Relaxed crystal structures

La2CI2 (R-3m), relaxed in r2SCAN+D4:
{"group": "R-3m", "cell": {"a": 4.111, "c": 32.755}, "sites": [["La", "6c", 0, 0, 0.3772], ["C", "3a", 0, 0, 0], ["I", "6c", 0, 0, 0.2206]]}

Ac2SiI2 (R-3m), relaxed in r2SCAN+D4:
{"group": "R-3m", "cell": {"a": 4.639, "c": 33.085}, "sites": [["Ac", "6c", 0, 0, 0.3855], ["Si", "3a", 0, 0, 0], ["I", "6c", 0, 0, 0.217]]}

Bi2Po3 (R-3m), relaxed in rev-vdW-DF2:
{"group": "R-3m", "cell": {"a": 4.526, "c": 31.334}, "sites": [["Bi", "6c", 0, 0, 0.3998], ["Po", "3a", 0, 0, 0], ["Po", "6c", 0, 0, 0.2094]]}
